Relaxed point defects in MoV3O6 (R32)

Each is one defect in a periodic cell, named by the atoms that it adds and removes. Nearby atoms may have rearranged, and its site needn't be the most stable one. Unless it was free, the lattice is the bulk crystal's, which may come from another functional.

One Mo vacancy (Mo7O48V24, net moment 32 μB), relaxed in r2SCAN:
79
Lattice="9.961 0 0 -14.9414 8.6264 0 -24.9024 14.3774 9.5409" pbc="T T T"
O 5.824 1.431 0.02
O -1.659 2.904 0.016
O 3.308 2.868 0.02
O -4.151 4.328 0.02
O 0.84 4.306 0.01
O -6.666 5.738 0.016
O -1.672 5.746 0.01
O -9.13 7.201 0.01
O -11.597 8.611 0.016
V -9.961 5.751 1.115
V -4.951 5.833 1.067
V -12.537 10.049 1.067
V -7.415 9.998 1.067
Mo -2.494 4.338 1.34
Mo 2.471 4.298 1.34
Mo -9.938 8.618 1.34
O -5.74 4.373 2.427
O -5.83 6.951 2.428
O -13.066 8.729 2.428
O -10.878 10.095 2.427
O -15.968 10.199 2.428
O -18.245 11.411 2.427
O -0.769 4.391 2.467
O -8.399 5.765 2.467
O -3.41 5.806 2.459
O -10.754 7.097 2.467
O -8.208 8.676 2.459
O -13.284 11.396 2.459
V -7.335 7.155 3.362
V -12.49 7.323 3.362
V -15.038 11.402 3.362
V -19.922 11.502 3.425
V -9.961 5.751 3.801
V -17.465 10.115 3.792
V -12.39 10.067 3.792
V -19.95 14.323 3.792
O -4.042 7.183 4.726
O -6.699 8.535 4.726
O -14.161 10.161 4.726
O -8.998 7.189 4.767
O -11.658 8.522 4.803
O -9.194 10.149 4.784
O -16.493 11.522 4.803
O -11.516 11.514 4.784
O -19.134 12.843 4.784
O -14.178 12.825 4.767
O -21.654 14.461 4.803
O -16.668 14.492 4.767
V -29.883 17.253 5.737
V -12.489 12.939 5.771
V -17.414 12.972 5.771
V -24.883 17.221 5.771
V -14.923 11.518 6.116
V -22.436 15.823 6.116
V -17.427 15.791 6.116
V -19.922 11.502 6.152
O -18.217 11.62 7.125
O -13.242 11.593 7.101
O -20.877 12.919 7.125
O -15.849 12.943 7.125
O -23.207 14.309 7.125
O -18.203 14.297 7.101
O -25.691 15.88 7.125
O -20.722 15.912 7.084
O -28.321 17.231 7.084
O -23.341 17.242 7.101
O -30.644 18.616 7.084
O -25.653 18.593 7.125
Mo -19.92 14.388 8.227
Mo -27.402 18.687 8.227
Mo -22.404 18.684 8.227
Mo -24.902 14.377 8.32
V -12.493 12.944 8.483
V -17.407 12.974 8.483
V -24.885 17.214 8.483
V -29.883 17.253 8.453
O -16.612 14.448 9.46
O -24.006 15.789 9.46
O -29.109 21.521 9.46
